Relaxed surfaces of IrAsS (Pca21)

Miller indices refer to the conventional cell with roughly a = 5.8 Å, b = 5.8 Å, c = 5.8 Å. A slab's termination, or an adsorbate's site, needn't be the most stable one. Unless it was free, the lattice is the bulk crystal's, which may come from another functional.

A (010) slab (8 As, 8 Ir and 8 S atoms), relaxed in r2SCAN+rVV10:
24
Lattice="5.79 0 0 0 5.795 0 0 0 24.3471" pbc="T T F"
S 2.189 0.682 7.179
S 5.084 2.215 7.179
Ir 0.038 0.071 7.899
Ir 2.933 2.827 7.899
As 0.68 3.572 8.44
As 3.575 5.121 8.44
As 0.683 0.68 10.065
As 3.578 2.217 10.065
Ir 0 2.918 10.735
Ir 2.895 5.774 10.735
S 2.233 3.557 11.38
S 5.128 5.136 11.38
S 2.233 0.659 12.967
S 5.128 2.238 12.967
Ir 0 0.021 13.612
Ir 2.895 2.877 13.612
As 0.683 3.578 14.282
As 3.578 5.114 14.282
As 0.68 0.674 15.907
As 3.575 2.223 15.907
Ir 0.038 2.968 16.448
Ir 2.933 5.724 16.448
S 2.189 3.58 17.168
S 5.084 5.113 17.168
